Relaxed crystal structures

Bi13O20 (R3), relaxed in r2SCAN:
{"group": "R3", "cell": {"a": 14.589, "c": 17.861}, "sites": [["Bi", "3a", 0, 0, 0], ["Bi", "3a", 0, 0, 0.4779], ["Bi", "9b", 0.0051, 0.1636, 0.1509], ["Bi", "9b", 0.007, 0.1518, 0.6588], ["Bi", "9b", 0.0364, 0.2678, 0.9286], ["Bi", "9b", 0.0385, 0.2668, 0.4301], ["Bi", "9b", 0.1043, 0.7226, 0.6941], ["Bi", "9b", 0.1203, 0.7243, 0.1938], ["Bi", "9b", 0.1636, 0.1538, 0.314], ["Bi", "9b", 0.1721, 0.6883, 0.4967], ["O", "3a", 0, 0, 0.1292], ["O", "3a", 0, 0, 0.3074], ["O", "3a", 0, 0, 0.6854], ["O", "3a", 0, 0, 0.886], ["O", "9b", 0.0029, 0.6216, 0.1203], ["O", "9b", 0.0306, 0.3421, 0.6915], ["O", "9b", 0.0404, 0.3404, 0.1886], ["O", "9b", 0.0397, 0.7039, 0.948], ["O", "9b", 0.0498, 0.8377, 0.6945], ["O", "9b", 0.0548, 0.8437, 0.1884], ["O", "9b", 0.0639, 0.9195, 0.5373], ["O", "9b", 0.0776, 0.159, 0.0166], ["O", "9b", 0.1746, 0.4627, 0.445], ["O", "9b", 0.177, 0.4582, 0.9331], ["O", "9b", 0.2014, 0.405, 0.5916], ["O", "9b", 0.2161, 0.4331, 0.0886]]}

Bi2O3 (R3), relaxed in r2SCAN:
{"group": "R3", "cell": {"a": 14.6, "c": 17.867}, "sites": [["Bi", "3a", 0, 0, 0.969], ["Bi", "3a", 0, 0, 0.4878], ["Bi", "9b", 0.0064, 0.1522, 0.1496], ["Bi", "9b", 0.0127, 0.154, 0.6617], ["Bi", "9b", 0.0394, 0.2759, 0.9315], ["Bi", "9b", 0.042, 0.2695, 0.4343], ["Bi", "9b", 0.1124, 0.7179, 0.6946], ["Bi", "9b", 0.1218, 0.7323, 0.1998], ["Bi", "9b", 0.166, 0.15, 0.3213], ["Bi", "9b", 0.1614, 0.6875, 0.4945], ["O", "3a", 0, 0, 0.1681], ["O", "3a", 0, 0, 0.3362], ["O", "3a", 0, 0, 0.6925], ["O", "9b", 0.0095, 0.6221, 0.1255], ["O", "9b", 0.0296, 0.3425, 0.6963], ["O", "9b", 0.0425, 0.3462, 0.1948], ["O", "9b", 0.0426, 0.7109, 0.9491], ["O", "9b", 0.0514, 0.8346, 0.7028], ["O", "9b", 0.0518, 0.8396, 0.1857], ["O", "9b", 0.0593, 0.9144, 0.5478], ["O", "9b", 0.0761, 0.1431, 0.026], ["O", "9b", 0.1734, 0.4564, 0.4491], ["O", "9b", 0.1753, 0.4626, 0.9369], ["O", "9b", 0.2031, 0.4114, 0.5965], ["O", "9b", 0.2163, 0.4324, 0.0932]]}

Bi2O3 (P21212), relaxed in r2SCAN:
{"group": "P2_12_12", "cell": {"a": 10.125, "b": 10.326, "c": 10.366}, "sites": [["Bi", "4c", 0.0219, 0.1837, 0.0956], ["Bi", "4c", 0.0029, 0.1723, 0.4619], ["Bi", "4c", 0.1838, 0.3057, 0.7553], ["Bi", "4c", 0.8318, 0.3334, 0.7258], ["Bi", "4c", 0.316, 0.0266, 0.9378], ["Bi", "4c", 0.6825, 0.0046, 0.5821], ["O", "4c", 0.4878, 0.1321, 0.9863], ["O", "4c", 0.5082, 0.1326, 0.4933], ["O", "4c", 0.1494, 0.2553, 0.2359], ["O", "4c", 0.8818, 0.2432, 0.2575], ["O", "4c", 0.2488, 0.5089, 0.8743], ["O", "4c", 0.7515, 0.479, 0.6085], ["O", "4c", 0.1925, 0.1994, 0.9388], ["O", "4c", 0.8216, 0.1737, 0.574], ["O", "4c", 0.8564, 0.8626, 0.6266]]}

Bi2O3 (P23), relaxed in r2SCAN:
{"group": "P23", "cell": {"a": 10.236}, "sites": [["Bi", "12j", 0.1792, 0.3233, 0.0162], ["Bi", "12j", 0.6714, 0.8116, 0.503], ["O", "12j", 0.1292, 0.2352, 0.4882], ["O", "12j", 0.6327, 0.7417, 0.9975], ["O", "4e", 0.1736, 0.1736, 0.1736], ["O", "4e", 0.6837, 0.6837, 0.6837], ["O", "4e", 0.3501, 0.3501, 0.3501]]}

Bi2O3 (R3), relaxed in r2SCAN:
{"group": "R3", "cell": {"a": 14.564, "c": 17.681}, "sites": [["Bi", "9b", 0.0134, 0.1588, 0.1496], ["Bi", "9b", 0.0102, 0.1569, 0.6795], ["Bi", "9b", 0.048, 0.2782, 0.9449], ["Bi", "9b", 0.0322, 0.2612, 0.4439], ["Bi", "9b", 0.1168, 0.7118, 0.7029], ["Bi", "9b", 0.1112, 0.7347, 0.2157], ["Bi", "9b", 0.1615, 0.1436, 0.3396], ["Bi", "9b", 0.1614, 0.6847, 0.5061], ["O", "3a", 0, 0, 0.1622], ["O", "3a", 0, 0, 0.358], ["O", "3a", 0, 0, 0.699], ["O", "9b", 0.008, 0.6218, 0.1372], ["O", "9b", 0.0261, 0.334, 0.7047], ["O", "9b", 0.0464, 0.3408, 0.2026], ["O", "9b", 0.0416, 0.7089, 0.9569], ["O", "9b", 0.0486, 0.8345, 0.7109], ["O", "9b", 0.0507, 0.8368, 0.1975], ["O", "9b", 0.0953, 0.1954, 0.0402], ["O", "9b", 0.1779, 0.4636, 0.4554], ["O", "9b", 0.1699, 0.4604, 0.9588], ["O", "9b", 0.2026, 0.4114, 0.6033], ["O", "9b", 0.22, 0.4342, 0.1085]]}
